Trigonal W7Rh6 from first principles

W7Rh6 was built from Ta7Rh6 (R-3m; itself a constructed crystal) by replacing Ta by Hf, then replacing Hf by W.

How was it computed?
We optimised the atoms and lattice with plane-wave r2SCAN in VASP, keeping the symmetry. For comparison we relaxed it with the machine-learned potential SevenNet-0.

Computing times, on virtual CPUs of a shared Intel Xeon server
Method | k-points | One run
r2SCAN (VASP) | 7×7×7 | not given
r2SCAN (GPAW) | 7×7×7 | 18 min on 8 CPUs
MS-B86bl (VASP) | 7×7×7 | not given
SevenNet-0 | n/a | under 1 s on 1 CPU
PBEsol+DMFT (w2dynamics) | 8×8×8 | not given
One run is the wall time to compute the 13-atom cell from scratch, at fixed geometry with those k-points, plus any analysis of its bands, orbitals and charges, which differs between methods. DMFT's k-points and times are for primitive cells, which can have fewer atoms, and one run covers its bands and all the iterations of its loop.

The density of states is a broadened average over interpolated bands, and can be 20% or more from the value at the Fermi level itself.

What does the calculation predict?
Formation energy (eV/atom): r2SCAN gives 0.057, SevenNet-0 gives −0.121
Volume per atom (Å³): r2SCAN gives 15.09, SevenNet-0 gives 15.63
Bulk modulus (GPa): SevenNet-0 gives 351
Density of states within 0.4 eV of E_F (states/eV per atom): r2SCAN gives 0.70

It has no band gap in r2SCAN, and the states at the Fermi level are mainly W d and Rh d. Dynamical mean-field theory (PBEsol+DMFT in w2dynamics; U = 4.5 eV and J = 0.67 eV on Rh d) describes the paramagnet at 600 K. Such results depend on U and J. The paramagnet is a Fermi liquid. It has a mass enhancement of 1.0 and no large unscreened d moment.

What is known of its stability?
At 0 K, SevenNet-0 finds no imaginary vibration in a supercell of 52 atoms. In r2SCAN it is unstable against its elements.

Where are the atoms?
The crystal is trigonal (R-3m). Its primitive cell in fractional coordinates:
a, b, c = 5.045, 5.045, 9.364 Å; α, β, γ = 105.63°, 105.63°, 60°
Rh 0.91 0.4171 0.2371
Rh 0.09 0.5829 0.7629
Rh 0.91 0.91 0.2371
Rh 0.09 0.09 0.7629
Rh 0.4171 0.91 0.2371
Rh 0.5829 0.09 0.7629
W 0 0 0
W 0.1631 0.1631 0.4892
W 0.8369 0.8369 0.5108
W 0.3503 0.3503 0.0508
W 0.6497 0.6497 0.9492
W 0.4526 0.4526 0.3578
W 0.5474 0.5474 0.6422